Relaxed structures: Fm-3m Ag(110) on I-42d CuAlSe2(110)

4 cells of Ag(110) on 1 of CuAlSe2(110), with [1-11] along [1-11]; the film is strained by −3.4% and −4.6% in the plane and +4.9% along its normal. The learned potential PET-MAD placed the film on the substrate, for up to three pairs of terminations. DFT then relaxed up to 6 Å on each side of the interface, with the rest of the substrate held and the rest of the film rigid, and the same atoms of each slab alone.

The interface (Ag32Al12Cu12Se24), relaxed in r2SCAN+rVV10:
80
Lattice="6.7721 0 0 -2.1821 6.4109 0 0 0 48" pbc="T T F"
Se 3.432 2.434 6.633
Se -1.087 5.699 7.028
Cu 5.287 3.404 7.64
Al 3.074 0.429 7.673
Cu 2.54 2.913 8.776
Se 0.108 2.388 9.037
Se 2.338 5.476 8.966
Al 4.545 6.397 8.981
Al -1.056 3.22 10.947
Cu 1.213 6.386 10.889
Se 3.455 2.398 10.97
Se -1.074 5.612 10.962
Cu 0 0 12.925
Se 0.033 2.411 12.917
Al 2.295 3.205 12.925
Se 2.319 5.603 12.933
Al 3.386 0 14.896
Se 3.41 2.398 14.888
Cu -1.091 3.205 14.896
Se -1.058 5.616 14.904
Al 0 0 16.867
Se 0.023 2.398 16.875
Cu 2.295 3.205 16.867
Se 2.328 5.616 16.859
Cu 3.386 0 18.838
Se 3.419 2.411 18.846
Al -1.091 3.205 18.838
Se -1.068 5.603 18.83
Cu 0 0 20.81
Se 0.033 2.411 20.802
Al 2.295 3.205 20.81
Se 2.319 5.603 20.818
Al 3.386 0 22.781
Se 3.41 2.398 22.773
Cu -1.091 3.205 22.781
Se -1.058 5.616 22.789
Al 0.005 0.013 24.748
Se 0.013 2.408 24.738
Se 2.345 5.591 24.721
Cu 2.292 3.179 24.769
Cu 3.471 0.019 26.69
Al 5.62 3.228 26.669
Se -1.045 5.631 26.713
Se 3.382 2.406 26.766
Cu 6.321 0.051 28.297
Se -0.04 2.389 28.596
Se 2.084 5.447 28.724
Al 2.407 3.027 28.925
Ag 3.521 0.795 30.647
Ag -0.941 3.843 30.771
Ag 3.669 5.564 30.877
Ag 1.284 2.207 31.096
Ag 3.577 3.091 32.28
Ag 1.335 4.733 32.328
Ag 5.768 1.451 32.426
Ag -0.918 6.216 32.378
Ag 3.51 0.678 33.844
Ag -0.949 3.856 33.833
Ag 1.293 2.283 33.907
Ag 3.569 5.45 33.862
Ag 5.781 1.458 35.39
Ag 3.56 3.075 35.361
Ag 1.304 4.681 35.371
Ag -0.93 6.272 35.38
Ag 3.521 0.667 36.89
Ag 1.282 2.27 36.89
Ag -0.957 3.873 36.89
Ag 3.577 5.476 36.89
Ag 5.788 1.466 38.393
Ag 3.55 3.069 38.393
Ag 1.311 4.672 38.393
Ag -0.927 6.275 38.393
Ag 3.521 0.665 39.939
Ag 1.283 2.268 39.939
Ag -0.956 3.871 39.939
Ag 3.578 5.473 39.939
Ag 5.786 1.465 41.382
Ag 3.547 3.068 41.382
Ag 1.309 4.671 41.382
Ag -0.93 6.274 41.382

The strained slab of Fm-3m Ag(110) alone (Ag32), relaxed in r2SCAN+rVV10:
32
Lattice="6.7721 0 0 -2.1821 6.4109 0 0 0 24" pbc="T T F"
Ag 3.508 0.664 6.75
Ag 1.269 2.267 6.75
Ag -0.969 3.87 6.75
Ag 3.564 5.472 6.75
Ag 5.776 1.466 8.192
Ag 3.537 3.069 8.192
Ag 1.299 4.671 8.192
Ag -0.94 6.274 8.192
Ag 3.509 0.665 9.738
Ag 1.271 2.267 9.738
Ag -0.968 3.87 9.738
Ag 3.566 5.473 9.738
Ag 5.776 1.466 11.241
Ag 3.537 3.069 11.241
Ag 1.299 4.671 11.241
Ag -0.94 6.274 11.241
Ag 3.509 0.664 12.759
Ag 1.27 2.267 12.759
Ag -0.968 3.87 12.759
Ag 3.565 5.473 12.759
Ag 5.777 1.463 14.262
Ag 3.538 3.066 14.262
Ag 1.3 4.669 14.262
Ag -0.939 6.272 14.262
Ag 3.51 0.662 15.807
Ag 1.271 2.265 15.807
Ag -0.968 3.868 15.807
Ag 3.566 5.47 15.807
Ag 5.774 1.462 17.25
Ag 3.536 3.065 17.25
Ag 1.297 4.668 17.25
Ag -0.941 6.271 17.25
